Relaxed structures from a DFT study of these cases:
- a Ga vacancy with added 2 H near the interface of amorphous HfO2 on amorphous InGa3Zn2O8
- a Ga vacancy near the interface of amorphous HfO2 on amorphous InGa3Zn2O8

They can include metastable forms and reference structures, such as a clean host or a free molecule. Learned potentials proposed many of the starting structures, and made any amorphous part.

A periodic cell (Ga29H2Hf40In10O160Zn20, net moment 1 μB), relaxed in r2SCAN:
261
Lattice="11 0 0 0 11 0 0 0 25.96" pbc="T T T"
O 6.274 8.386 0.006
Ga 0.857 4.84 0.19
O 0.63 1.336 0.385
Ga 1.803 9.358 0.554
O 4.508 5.736 0.733
O 4.285 10.986 0.666
O 0.495 8.078 0.838
O 10.267 5.831 0.949
O 3.438 8.453 0.91
Zn 4.769 1.887 0.988
In 9.735 2.435 1.099
O 7.689 9.96 1.315
Zn 7.281 0.848 1.721
O 1.825 5.509 1.674
O 7.173 5.856 1.702
Zn 7.069 7.965 1.782
In 9.783 9.802 1.822
O 1.046 10.37 1.942
Ga 1.404 1.295 2.134
Zn 5.703 4.574 2.076
Ga 4.498 9.771 2.098
O 3.159 2.03 2.183
O 6.209 2.62 2.154
Ga 0.501 6.771 2.269
O 9.013 7.775 2.337
O 0.587 3.036 2.389
O 9.337 0.851 2.468
Ga 8.884 5.602 2.53
In 3.463 6.764 2.459
O 8.882 3.715 2.555
Zn 2.631 3.845 2.704
O 5.225 8.074 2.86
O 5.771 0.055 2.999
O 1.708 7.847 3.159
O 4.241 4.908 3.384
O 3.343 10.163 3.484
Zn 7.541 2.866 3.637
O 10.581 5.794 3.559
Zn 4.054 1.012 3.706
Ga 1.501 9.655 3.733
Ga 0.168 4.072 3.898
O 10.309 9.632 3.974
O 1.172 0.757 4.064
O 8.157 6.037 4.286
In 10.083 0.793 4.5
In 9.047 7.941 4.489
Ga 6.74 10.652 4.493
O 1.905 4.276 4.567
Ga 5.44 7.87 4.716
O 7.088 8.883 4.701
O 8.018 0.981 4.935
O 3.472 6.91 4.892
O 10.245 2.965 5.04
O 6.628 3.536 5.149
Ga 3.468 5.059 5.176
O 3.69 1.954 5.283
Ga 7.227 5.186 5.578
O 1.627 9.332 5.6
O 5.884 6.417 5.72
O 5.887 0.255 6.011
In 1.903 1.21 6.015
Ga 2.759 8.034 6.148
Zn 5.064 2.889 6.189
O 9.731 7.894 6.438
O 4.582 8.702 6.354
O 10.799 0.313 6.541
Zn 0.004 9.305 6.674
Ga 7.482 1.147 6.774
Ga 10.459 3.399 6.812
O 4.073 4.514 6.849
Ga 4.748 10.388 7.13
O 1.052 2.608 7.321
O 10.565 5.138 7.303
O 7.954 5.205 7.296
O 3.038 0.017 7.408
Zn 5.671 7.242 7.407
O 6.319 2.338 7.617
O 9.087 2.307 7.566
Ga 9.17 6.611 7.653
O 2.038 7.455 7.733
O 8.307 10.765 7.783
Ga 9.941 0.607 8.215
O 7.401 7.666 8.225
Zn 0.857 5.943 8.4
In 7.74 3.628 8.712
O 0.38 9.857 8.656
O 5.762 10.44 8.66
Ga 4.216 4.668 8.777
O 4.564 6.66 8.878
Ga 7.46 9.43 8.851
Ga 2.192 10.322 8.9
Zn 1.794 2.641 9.006
O 3.804 2.841 9.146
Zn 5.467 1.584 9.202
O 10.232 6.975 9.177
Ga 2.877 7.392 9.449
O 6.015 4.617 9.576
O 2.402 5.464 9.609
O 3.482 9.185 9.572
O 1.973 0.754 9.988
O 9.905 1.019 10.048
Ga 10.717 8.644 9.963
O 7.154 2.015 10.109
O 8.957 9.358 10.114
In 6.356 6.631 10.157
H 8.905 6.752 10.373
O 8.823 3.973 10.512
O 6.443 8.828 10.478
O 1.369 7.86 10.598
Ga 4.906 9.908 10.617
O 4.884 0.748 10.815
O 1.23 3.126 10.764
Ga 8.311 0.909 11.041
H 10.558 5.84 11.004
Zn 0.486 0.432 11.132
O 8.232 6.84 11.076
In 3.295 2.012 11.223
Ga 1.922 4.802 11.427
Zn 7.296 3.53 11.619
O 0.033 5.285 11.639
O 3.623 4.04 11.673
Ga 7.993 8.789 11.658
In 10.253 3.177 11.923
O 5.121 6.718 11.853
O 0.08 9.614 11.862
O 7.725 10.635 12.228
O 4.567 9.458 12.371
O 8.289 2.053 12.549
Ga 4.776 5.102 12.533
Ga 1.142 8.07 12.482
O 10.968 1.34 12.787
O 2.134 6.345 12.814
O 2.81 0.955 12.943
O 6.261 4.152 13.003
Zn 5.699 8.106 13.168
O 1.331 3.77 13.288
O 7.608 8.155 13.317
O 10.614 7.408 13.397
Zn 10.364 10.439 13.455
Zn 3.455 10.235 13.635
O 9.748 4.168 13.791
Hf 0.252 5.532 13.857
O 2.125 8.645 14.04
Hf 7.409 0.813 14.094
Hf 1.535 1.984 14.073
O 4.304 5.261 14.371
Zn 8.935 7.447 14.522
O 5.716 2.031 14.704
Hf 3.177 6.937 14.7
O 8.923 10.678 14.737
O 4.921 7.966 14.936
O 0.536 10.817 15.04
Hf 5.734 4.022 15.052
O 8.454 2.136 15.348
O 6.107 10.611 15.271
O 1.654 5.682 15.356
O 3.01 2.446 15.489
O 3.305 10.572 15.536
O 7.33 5.062 15.589
O 10.067 5.955 15.593
O 0.376 2.225 15.732
Hf 9.14 4.086 15.79
Hf 9.94 0.855 16.102
Hf 4.59 0.996 16.107
O 7.956 7.912 16.13
Hf 1.562 9.476 16.147
Hf 6.162 8.865 16.423
O 2.7 7.686 16.591
O 10.991 8.114 16.691
O 5.401 3.942 17.032
Hf 1.819 2.998 17.141
O 10.953 4.132 17.052
Hf 0.682 6.215 17.075
O 5.471 7.172 17.524
O 10.124 10.387 17.493
O 5.934 1.2 17.609
O 8.439 4.269 17.706
Hf 9.133 8.5 17.729
Hf 6.846 5.619 17.799
O 9.51 1.833 17.881
O 3.486 1.882 17.885
O 4.942 9.697 17.939
O 7.49 9.703 17.895
O 2.14 10.107 17.889
O 2.181 4.833 18.005
Hf 3.68 8.075 18.429
O 1.033 1.786 18.546
O 8.233 6.851 18.665
Hf 5.268 2.838 18.801
Hf 10.046 3.649 18.893
O 10.746 5.77 18.901
O 1.649 7.514 18.976
Hf 6.396 10.933 19.215
Hf 10.058 0.417 19.251
Hf 2.66 0.507 19.314
O 6.071 4.766 19.419
O 10.131 8.444 19.536
O 3.834 6.456 19.67
O 6.909 2.092 19.791
Hf 1.774 5.622 19.916
O 4.615 0.931 19.988
O 3.24 9.417 20.089
O 8.35 10.805 20.118
O 0.764 10.791 20.176
O 0.721 3.903 20.317
O 8.845 4.53 20.258
O 4.176 3.442 20.429
Hf 9.456 6.506 20.437
O 9.847 2.084 20.457
Hf 0.964 8.773 20.507
O 6.127 9.746 20.932
O 2.349 1.611 21.13
Hf 4.736 5.322 21.176
Hf 7.607 3.253 21.278
O 0.402 6.793 21.262
O 8.043 7.687 21.309
Hf 0.544 2.294 21.53
O 2.651 5.59 21.741
Hf 8.089 9.629 21.807
Hf 4.356 9.044 21.862
O 10.256 9.47 21.929
Hf 4.2 2.008 21.997
O 6.633 4.899 21.977
O 5.284 7.179 22.013
O 2.272 8.437 22.15
O 6.218 2.138 22.497
O 9.134 5.72 22.47
O 4.213 10.961 22.519
O 8.698 2.808 22.93
O 4.234 3.97 22.899
Hf 7.23 6.675 22.942
O 0.47 3.477 23.126
Hf 1.621 6.758 23.074
O 0.418 0.932 23.23
O 7.184 8.706 23.485
O 8.656 10.763 23.488
Hf 10.649 10.148 23.737
Hf 9.65 4.376 23.863
O 3.162 1.714 24.018
O 0.32 8.201 23.967
O 4.267 8.921 24.014
Hf 7.099 2.198 24.4
O 3.093 6.355 24.403
O 0.303 5.786 24.512
O 5.784 5.96 24.461
Hf 3.919 10.86 24.558
O 6.063 0.308 24.684
Hf 1.262 2.173 24.665
O 8.46 6.595 24.733
Hf 4.134 4.476 24.784
O 8.013 3.939 25.037
O 1.917 10.296 24.955
Hf 7.485 9.95 25.148
O 5.417 2.998 25.402
Hf 10.181 7.352 25.395
Hf 4.622 7.452 25.355
O 10.66 3.491 25.523
O 2.321 3.818 25.472
O 9.588 9.413 25.5
Zn 7.194 5.489 25.804
O 8.197 1.292 25.891

A periodic cell (Ga29H2Hf40In10O160Zn20, net moment 1 μB), relaxed in r2SCAN:
261
Lattice="11 0 0 0 11 0 0 0 25.96" pbc="T T T"
O 6.271 8.386 0.007
Ga 0.86 4.842 0.185
O 0.626 1.333 0.383
Ga 1.804 9.357 0.549
O 4.508 5.737 0.735
O 4.284 10.985 0.667
O 0.498 8.077 0.835
O 10.266 5.832 0.949
O 3.438 8.451 0.909
Zn 4.765 1.887 0.977
In 9.734 2.433 1.092
O 7.688 9.958 1.317
Zn 7.276 0.846 1.713
O 1.824 5.508 1.673
O 7.174 5.855 1.703
Zn 7.07 7.963 1.776
In 9.784 9.806 1.816
O 1.047 10.369 1.941
Ga 1.405 1.294 2.128
O 6.208 2.616 2.143
Zn 5.699 4.57 2.062
Ga 4.499 9.769 2.094
O 3.158 2.029 2.179
Ga 0.502 6.773 2.266
O 9.015 7.777 2.331
O 0.588 3.033 2.388
O 9.337 0.852 2.468
Ga 8.888 5.601 2.522
In 3.464 6.762 2.454
O 8.889 3.714 2.554
Zn 2.627 3.843 2.696
O 5.227 8.073 2.857
O 5.773 0.053 2.998
O 1.708 7.847 3.159
O 4.24 4.901 3.377
O 3.346 10.161 3.484
Zn 7.541 2.859 3.62
O 10.583 5.797 3.559
Zn 4.058 1.012 3.697
Ga 1.506 9.656 3.727
Ga 0.165 4.071 3.89
O 10.309 9.635 3.976
O 1.174 0.757 4.063
O 8.165 6.035 4.285
In 10.087 0.794 4.495
In 9.051 7.944 4.475
Ga 6.745 10.647 4.486
O 1.9 4.274 4.566
Ga 5.441 7.869 4.71
O 7.093 8.878 4.703
O 8.025 0.971 4.938
O 3.474 6.902 4.883
O 10.239 2.969 5.037
O 6.615 3.522 5.125
Ga 3.471 5.048 5.164
O 3.694 1.956 5.274
Ga 7.21 5.17 5.548
O 1.629 9.331 5.595
O 5.887 6.415 5.711
O 5.891 0.241 6.009
In 1.91 1.218 6.011
Ga 2.757 8.027 6.132
Zn 5.067 2.88 6.19
O 9.745 7.889 6.428
O 4.582 8.69 6.352
O 10.813 0.324 6.546
Zn 0.011 9.314 6.668
Ga 7.483 1.127 6.772
Ga 10.454 3.393 6.807
O 4.08 4.512 6.838
Ga 4.757 10.373 7.132
O 1.069 2.642 7.304
O 10.534 5.141 7.314
O 7.939 5.176 7.269
O 3.051 0.014 7.398
Zn 5.662 7.226 7.402
O 6.328 2.323 7.612
O 9.095 2.305 7.575
Ga 9.121 6.601 7.581
O 2.028 7.436 7.713
O 8.324 10.749 7.773
Ga 9.946 0.607 8.216
O 7.418 7.638 8.207
Zn 0.916 5.867 8.325
O 0.402 9.842 8.644
In 7.733 3.615 8.711
O 5.785 10.406 8.654
Ga 4.214 4.659 8.767
Ga 7.479 9.409 8.836
O 4.567 6.654 8.879
Ga 2.215 10.316 8.894
Zn 1.809 2.605 8.995
O 3.813 2.834 9.136
O 10.222 7.005 9.141
Zn 5.466 1.573 9.197
Ga 2.874 7.388 9.432
O 6.014 4.607 9.555
O 2.4 5.449 9.554
O 3.503 9.173 9.56
H 9.707 6.623 9.908
O 1.992 0.744 9.972
O 9.92 0.999 10.045
Ga 10.769 8.74 10.04
O 7.165 1.998 10.111
In 6.373 6.609 10.149
O 8.975 9.331 10.102
O 8.77 3.965 10.545
O 6.481 8.793 10.464
O 1.382 7.859 10.586
Ga 4.931 9.892 10.62
O 4.876 0.737 10.798
O 1.243 3.074 10.758
O 8.345 6.799 10.931
Ga 8.344 0.914 11.059
Zn 0.526 0.505 11.158
In 3.301 2.027 11.232
Ga 1.844 4.816 11.358
Zn 7.23 3.453 11.629
O 3.561 4.076 11.639
O 0.073 5.262 11.706
H 8.537 6.205 11.668
Ga 8.015 8.804 11.652
O 0.108 9.63 11.838
In 10.287 3.244 11.934
O 5.17 6.695 11.851
O 7.768 10.616 12.23
O 4.635 9.442 12.375
Ga 4.714 5.107 12.534
Ga 1.164 8.044 12.488
O 8.266 2.042 12.568
O 10.944 1.356 12.799
O 2.19 6.376 12.823
O 2.813 0.919 12.913
O 6.196 4.127 12.989
Zn 5.746 8.07 13.18
O 7.673 8.031 13.251
O 1.361 3.691 13.424
O 10.647 7.426 13.422
Zn 10.348 10.442 13.436
Zn 3.493 10.215 13.621
O 9.705 4.186 13.796
Hf 0.28 5.493 13.801
O 2.144 8.668 14.036
Hf 7.417 0.824 14.115
Hf 1.557 1.903 14.119
O 4.292 5.27 14.375
Zn 9.005 7.484 14.557
O 5.729 2.027 14.724
Hf 3.178 6.954 14.702
O 8.917 10.666 14.745
O 4.946 7.966 14.934
O 0.517 10.791 15.016
Hf 5.7 4.019 15.06
O 1.661 5.713 15.348
O 6.107 10.607 15.273
O 8.47 2.134 15.36
O 3.053 2.439 15.506
O 3.291 10.591 15.518
O 7.297 5.064 15.588
O 10.061 5.961 15.59
O 0.431 2.15 15.804
Hf 9.117 4.113 15.779
Hf 9.938 0.845 16.115
Hf 4.592 0.987 16.122
O 7.963 7.939 16.118
Hf 1.563 9.48 16.142
Hf 6.161 8.868 16.428
O 2.713 7.719 16.594
O 10.986 8.119 16.692
O 5.386 3.95 17.045
O 10.942 4.121 17.027
Hf 0.656 6.204 17.043
Hf 1.832 2.994 17.152
O 5.472 7.182 17.534
O 10.119 10.388 17.509
O 5.943 1.208 17.62
O 8.43 4.273 17.707
Hf 9.132 8.504 17.735
Hf 6.835 5.617 17.804
O 9.51 1.83 17.894
O 3.489 1.877 17.901
O 4.931 9.716 17.929
O 7.484 9.7 17.911
O 2.127 10.141 17.881
O 2.166 4.841 17.999
Hf 3.678 8.085 18.43
O 1.037 1.822 18.593
O 8.229 6.853 18.66
Hf 5.269 2.84 18.809
Hf 10.048 3.651 18.883
O 10.743 5.773 18.891
O 1.652 7.534 18.986
Hf 6.396 10.939 19.221
Hf 10.053 0.423 19.267
Hf 2.657 0.513 19.325
O 6.067 4.77 19.426
O 10.125 8.445 19.543
O 3.832 6.459 19.665
O 6.91 2.096 19.801
Hf 1.769 5.636 19.904
O 4.618 0.935 20
O 3.24 9.429 20.089
O 8.345 10.811 20.129
O 8.843 4.532 20.25
O 0.762 10.796 20.184
O 0.71 3.924 20.329
O 4.171 3.444 20.43
Hf 9.455 6.504 20.431
O 9.838 2.094 20.468
Hf 0.959 8.778 20.51
O 6.124 9.743 20.934
O 2.351 1.612 21.146
Hf 4.732 5.324 21.172
Hf 7.618 3.255 21.28
O 0.396 6.798 21.263
O 8.042 7.684 21.31
Hf 0.546 2.309 21.524
O 2.648 5.595 21.735
Hf 8.086 9.627 21.809
Hf 4.355 9.045 21.861
O 10.249 9.474 21.932
Hf 4.204 2.009 21.996
O 6.631 4.898 21.979
O 5.282 7.179 22.014
O 2.272 8.439 22.15
O 6.221 2.14 22.503
O 9.132 5.714 22.467
O 4.215 10.962 22.522
O 8.699 2.807 22.94
O 4.231 3.972 22.897
Hf 7.229 6.671 22.938
O 0.471 3.48 23.13
Hf 1.62 6.759 23.067
O 0.414 0.936 23.23
O 7.182 8.704 23.488
O 8.651 10.764 23.492
Hf 10.645 10.154 23.736
Hf 9.65 4.378 23.866
O 3.164 1.715 24.026
O 0.317 8.205 23.965
O 4.266 8.921 24.014
Hf 7.102 2.199 24.4
O 3.091 6.354 24.402
O 0.304 5.79 24.513
O 5.783 5.959 24.463
Hf 3.919 10.861 24.557
O 6.062 0.31 24.69
Hf 1.262 2.172 24.662
O 8.463 6.591 24.731
Hf 4.132 4.475 24.779
O 8.018 3.937 25.048
O 1.917 10.298 24.954
Hf 7.483 9.95 25.146
Hf 4.621 7.451 25.349
O 5.418 3.003 25.401
Hf 10.181 7.355 25.391
O 10.663 3.493 25.525
O 2.322 3.818 25.475
O 9.588 9.415 25.504
Zn 7.194 5.489 25.802
O 8.2 1.288 25.892

A periodic cell (Ga29H2Hf40In10O160Zn20, net moment 1 μB), relaxed in r2SCAN:
261
Lattice="11 0 0 0 11 0 0 0 25.96" pbc="T T T"
O 6.28 8.382 0.006
Ga 0.856 4.838 0.194
O 0.63 1.334 0.385
Ga 1.803 9.354 0.555
O 4.509 5.733 0.732
O 4.273 10.985 0.662
O 0.505 8.066 0.829
O 3.44 8.451 0.91
Zn 4.765 1.883 0.992
O 10.266 5.829 0.95
In 9.733 2.434 1.098
O 7.688 9.96 1.318
Zn 7.279 0.852 1.716
O 1.825 5.505 1.676
O 7.171 5.856 1.707
Zn 7.07 7.966 1.789
In 9.781 9.803 1.826
O 1.041 10.366 1.942
Ga 1.401 1.291 2.137
O 6.213 2.618 2.145
Zn 5.704 4.572 2.087
Ga 4.49 9.77 2.096
O 3.155 2.026 2.185
Ga 0.5 6.77 2.27
O 9.018 7.776 2.337
O 0.585 3.032 2.389
O 9.336 0.852 2.468
Ga 8.885 5.604 2.533
In 3.461 6.762 2.463
O 8.886 3.717 2.554
Zn 2.628 3.839 2.708
O 5.221 8.072 2.859
O 5.762 0.055 2.982
O 1.705 7.849 3.156
O 4.236 4.903 3.383
O 3.337 10.158 3.486
Zn 7.544 2.868 3.634
O 10.583 5.794 3.56
Zn 4.045 1.004 3.713
Ga 1.494 9.654 3.739
Ga 0.162 4.069 3.896
O 10.306 9.635 3.975
O 1.171 0.754 4.067
O 8.163 6.042 4.287
In 10.082 0.794 4.504
In 9.053 7.942 4.497
Ga 6.741 10.65 4.467
O 1.898 4.271 4.568
Ga 5.441 7.874 4.715
O 7.092 8.884 4.686
O 8.012 0.984 4.923
O 3.465 6.902 4.889
O 10.24 2.965 5.043
O 6.614 3.559 5.122
Ga 3.46 5.054 5.177
O 3.678 1.961 5.279
Ga 7.229 5.194 5.577
O 1.611 9.317 5.604
O 5.891 6.428 5.721
O 5.869 0.249 5.974
In 1.896 1.222 6.025
Ga 2.753 8.025 6.146
Zn 5.057 2.902 6.171
O 4.576 8.694 6.343
O 10.8 0.319 6.545
O 9.706 7.907 6.455
Zn -0.001 9.305 6.697
Ga 7.457 1.131 6.755
Ga 10.457 3.413 6.814
O 4.075 4.524 6.851
Ga 4.737 10.385 7.105
O 1.047 2.619 7.327
O 7.94 5.209 7.307
O 10.555 5.15 7.302
O 3.03 0.01 7.407
Zn 5.654 7.234 7.412
O 6.308 2.331 7.577
O 9.089 2.331 7.581
Ga 9.157 6.622 7.684
O 2.053 7.451 7.741
O 8.31 10.773 7.761
Ga 9.934 0.63 8.209
O 7.388 7.652 8.251
Zn 0.854 5.956 8.393
O 5.771 10.42 8.613
In 7.684 3.61 8.676
O 0.386 9.853 8.668
Ga 4.198 4.663 8.786
Ga 7.439 9.439 8.822
O 4.565 6.646 8.89
Ga 2.196 10.323 8.911
Zn 1.769 2.658 9.027
Zn 5.465 1.518 9.169
O 3.771 2.859 9.157
O 10.255 6.984 9.167
Ga 2.877 7.39 9.467
O 6.011 4.602 9.614
O 2.39 5.466 9.624
O 3.482 9.184 9.591
O 1.965 0.766 9.99
O 9.919 1.049 10.043
Ga 10.701 8.632 9.963
O 7.207 1.995 10.064
O 8.946 9.4 10.082
In 6.362 6.641 10.168
O 6.434 8.839 10.477
O 8.751 4.157 10.573
O 1.369 7.862 10.615
Ga 4.881 9.897 10.678
O 4.881 0.722 10.814
O 1.122 3.144 10.76
H 8.781 5.118 10.779
Ga 8.327 0.874 11.02
H 10.613 5.98 11.049
Zn 0.482 0.439 11.137
O 8.277 6.86 11.098
In 3.318 1.978 11.208
Ga 1.881 4.785 11.419
Zn 7.087 3.342 11.545
Ga 7.997 8.817 11.611
O 3.566 4.001 11.705
O 0.016 5.338 11.656
O 5.083 6.681 11.83
O 0.064 9.613 11.86
In 10.227 3.179 11.986
O 7.752 10.613 12.251
O 4.569 9.402 12.409
O 8.302 2.057 12.511
Ga 4.738 5.075 12.524
Ga 1.154 8.081 12.491
O 10.955 1.327 12.805
O 2.135 6.347 12.837
O 2.793 0.941 12.938
O 6.24 4.136 12.978
O 7.632 7.922 13.173
Zn 5.693 8.034 13.16
O 1.29 3.765 13.29
O 10.632 7.431 13.432
Zn 10.375 10.432 13.466
Zn 3.478 10.237 13.643
O 9.729 4.207 13.799
Hf 0.266 5.547 13.873
Hf 7.419 0.818 14.1
Hf 1.533 1.976 14.073
O 2.131 8.649 14.058
O 4.311 5.258 14.374
Zn 8.959 7.428 14.525
O 5.726 2.035 14.699
Hf 3.188 6.937 14.707
O 8.927 10.672 14.741
O 4.948 7.947 14.944
Hf 5.755 4.031 15.039
O 0.549 10.828 15.052
O 8.462 2.138 15.338
O 6.128 10.613 15.265
O 1.668 5.678 15.372
O 3.004 2.441 15.485
O 3.329 10.571 15.546
O 7.344 5.073 15.588
O 10.078 5.959 15.614
O 0.363 2.243 15.725
Hf 9.155 4.086 15.803
Hf 9.945 0.856 16.105
Hf 4.593 1.012 16.106
O 7.969 7.971 16.076
Hf 1.576 9.476 16.146
Hf 6.157 8.872 16.43
O 2.716 7.687 16.598
O 0.007 8.12 16.692
O 5.411 3.93 17.022
Hf 1.818 3.002 17.14
O 10.959 4.135 17.064
Hf 0.696 6.222 17.089
O 5.485 7.169 17.53
O 10.12 10.388 17.494
O 5.935 1.192 17.61
O 8.438 4.258 17.707
Hf 9.138 8.501 17.719
Hf 6.842 5.605 17.803
O 9.512 1.833 17.881
O 3.489 1.885 17.882
O 7.489 9.689 17.907
O 2.144 10.107 17.891
O 2.189 4.83 18.013
O 4.945 9.691 17.954
Hf 3.686 8.069 18.439
O 1.035 1.785 18.538
O 8.242 6.847 18.635
Hf 5.267 2.833 18.803
Hf 10.048 3.646 18.899
O 10.749 5.768 18.906
O 1.651 7.507 18.974
Hf 6.394 10.928 19.221
Hf 10.056 0.414 19.253
Hf 2.659 0.508 19.313
O 6.068 4.758 19.42
O 10.132 8.444 19.529
O 3.836 6.452 19.677
O 6.908 2.087 19.792
Hf 1.775 5.616 19.924
O 4.613 0.929 19.986
O 3.236 9.412 20.093
O 8.349 10.804 20.122
O 0.763 10.79 20.173
O 0.72 3.898 20.319
O 8.84 4.53 20.253
O 4.175 3.439 20.431
Hf 9.457 6.506 20.433
O 9.845 2.083 20.458
Hf 0.965 8.771 20.508
O 6.126 9.746 20.939
O 2.345 1.611 21.129
Hf 4.734 5.317 21.185
Hf 7.607 3.248 21.28
O 0.402 6.793 21.261
O 8.038 7.683 21.299
Hf 0.54 2.292 21.538
O 2.649 5.586 21.748
Hf 8.092 9.624 21.808
Hf 4.354 9.041 21.867
O 10.257 9.467 21.927
Hf 4.196 2.006 22
O 6.633 4.894 21.978
O 5.285 7.176 22.015
O 2.27 8.435 22.154
O 6.216 2.134 22.496
O 9.137 5.72 22.46
O 4.207 10.959 22.518
O 8.695 2.812 22.933
O 4.234 3.969 22.902
Hf 7.233 6.67 22.94
O 0.464 3.478 23.128
Hf 1.619 6.756 23.079
O 0.416 0.93 23.231
O 7.198 8.696 23.49
O 8.657 10.759 23.488
Hf 10.649 10.145 23.739
Hf 9.641 4.384 23.872
O 3.157 1.712 24.016
O 0.312 8.196 23.964
O 4.271 8.919 24.015
Hf 7.095 2.193 24.401
O 3.094 6.356 24.404
O 0.303 5.785 24.515
O 5.787 5.957 24.461
Hf 3.912 10.858 24.558
O 6.059 0.303 24.683
Hf 1.258 2.175 24.667
O 8.47 6.562 24.727
Hf 4.134 4.474 24.79
O 8.01 3.928 25.048
O 1.911 10.287 24.951
Hf 7.485 9.951 25.151
O 5.412 2.992 25.4
Hf 4.626 7.45 25.357
Hf 10.179 7.351 25.398
O 10.658 3.491 25.524
O 2.32 3.817 25.473
O 9.588 9.408 25.503
Zn 7.19 5.481 25.81
O 8.198 1.28 25.884
